Relaxed structures: FrRbO4

In FrRbO4, one O atom in 16 (site 1 of 2) was replaced by F, S or Cl. All runs used one cell of 24 atoms, in which the atoms and the lattice relaxed.

FrRbO4 (C2/m), relaxed in PBEsol:
{"group": "C2/m", "cell": {"a": 7.733, "b": 4.269, "c": 8.417, "beta": 115.7}, "sites": [["Fr", "2a", 0, 0, 0], ["O", "4i", 0.0837, 0.5, 0.7684], ["O", "4i", 0.1069, 0.5, 0.3133], ["Rb", "2c", 0, 0, 0.5]]}

F substituting for O (site 1 of 2) in FrRbO4 (C2/m), 1 in 16, relaxed in r2SCAN:
24
Lattice="0 8.595 0 -3.8865 0 7.5872 8.1067 -4.2975 -0.206" pbc="T T T"
Fr 8.008 4.298 -0.188
Fr 4.084 -2.124 -0.092
Fr 4.084 2.124 -0.092
O 1.605 2.14 1.614
O 5.667 4.298 1.636
O 1.605 6.455 1.614
O 5.713 0 1.7
O 0.464 2.164 2.304
O 4.527 4.298 2.321
O 0.464 6.431 2.304
O 4.568 0 2.368
Rb 2.081 4.298 3.629
Rb 2.061 0 3.676
Rb -1.877 2.114 3.847
Rb -1.877 6.481 3.847
O 3.747 -2.166 4.948
O 3.747 2.166 4.948
O -0.251 0 5.176
O -0.279 4.298 5.154
O 2.593 -2.166 5.61
O 2.593 2.166 5.61
O -1.424 4.298 5.834
F -1.564 0 5.882
Fr 4.189 0 7.339

F substituting for O (site 1 of 2) in FrRbO4 (C2/m), 1 in 16, relaxed in PBEsol:
24
Lattice="0 8.4835 0 -3.8213 0 7.5093 8.0498 -4.2417 -0.1634" pbc="T T T"
Fr 4.059 -2.099 -0.077
Fr 4.059 2.099 -0.077
Fr 7.95 4.242 -0.13
O 1.603 2.112 1.578
O 5.635 4.242 1.634
O 1.603 6.371 1.578
O 5.664 0 1.7
O 0.468 2.144 2.275
O 4.498 4.242 2.32
O 0.468 6.34 2.275
O 4.52 0 2.367
Rb 2.091 4.242 3.613
Rb 2.048 0 3.668
Rb -1.842 2.094 3.8
Rb -1.842 6.39 3.8
O 3.767 -2.133 4.943
O 3.767 2.133 4.943
O -0.235 4.242 5.124
O -0.228 0 5.153
O 2.612 -2.142 5.6
O 2.612 2.142 5.6
F -1.539 0 5.84
O -1.377 4.242 5.807
Fr 4.2 0 7.307

Cl substituting for O (site 1 of 2) in FrRbO4 (C2/m), 1 in 16, relaxed in r2SCAN:
24
Lattice="0 8.711 0 -3.9345 0 7.7659 8.1144 -4.3555 -0.2577" pbc="T T T"
Fr 4.109 2.237 -0.095
Fr 4.109 6.474 -0.095
Fr 7.893 4.356 -0.043
O 5.675 0 1.507
O 1.591 2.177 1.67
O 1.591 6.534 1.67
O 5.64 4.356 1.777
O 4.529 0 2.203
O 0.455 2.236 2.366
O 4.472 4.356 2.412
O 0.455 6.475 2.366
Rb 6.16 -2.029 3.536
Rb 6.16 2.029 3.536
Rb 2.083 0 3.734
Rb 2.068 4.356 3.735
O 3.752 -2.2 5.071
O 3.752 2.2 5.071
O -0.317 4.356 5.247
O -0.098 0 5.42
O 2.603 -2.211 5.734
O 2.603 2.211 5.734
Cl -1.681 0 5.9
O -1.473 4.356 5.916
Fr 4.19 0 7.444

Cl substituting for O (site 1 of 2) in FrRbO4 (C2/m), 1 in 16, relaxed in PBEsol:
24
Lattice="0 8.6338 0 -3.8268 0 7.7088 8.0155 -4.3169 -0.1934" pbc="T T T"
Fr 4.04 2.265 -0.05
Fr 7.869 4.317 -0.004
Fr 4.04 6.369 -0.05
O 5.566 0 1.492
O 1.556 2.173 1.664
O 1.556 6.461 1.664
O 5.628 4.317 1.813
O 4.42 0 2.185
O 0.414 2.224 2.349
O 0.414 6.41 2.349
O 4.472 4.317 2.468
Rb 6.048 -1.972 3.532
Rb 6.048 1.972 3.532
Rb 2.086 0 3.732
Rb 2.059 4.317 3.732
O 3.776 -2.216 5.092
O 3.776 2.216 5.092
O -0.318 4.317 5.208
O 0.194 0 5.694
O 2.633 -2.247 5.758
Cl -1.456 0 5.769
O 2.633 2.247 5.758
O -1.471 4.317 5.874
Fr 4.14 0 7.437

Cl substituting for O (site 1 of 2) in FrRbO4 (C2/m), 1 in 16, relaxed in HSE06:
24
Lattice="0 8.8125 0 -3.8621 0 7.6425 8.453 -4.4063 -0.0064" pbc="T T T"
Fr 4.27 2.296 0.089
Fr 4.27 6.516 0.089
Fr 8.33 4.406 0.179
O 5.972 0 1.588
O 1.602 2.241 1.651
O 1.602 6.572 1.651
O 5.803 4.406 2.143
O 4.825 0 2.283
O 0.455 2.326 2.297
O 0.455 6.486 2.297
O 4.654 4.406 2.752
Rb 6.438 -1.982 3.634
Rb 6.438 1.982 3.634
Rb 2.036 4.406 3.651
Rb 2.432 0 3.855
O 4.173 -2.493 5.222
O 4.173 2.493 5.222
O -0.334 4.406 5.331
O 2.99 -2.398 5.736
Cl -1.176 0 5.656
O 2.99 2.398 5.736
O 0.467 0 5.787
O -1.491 4.406 5.954
Fr 4.487 0 7.54
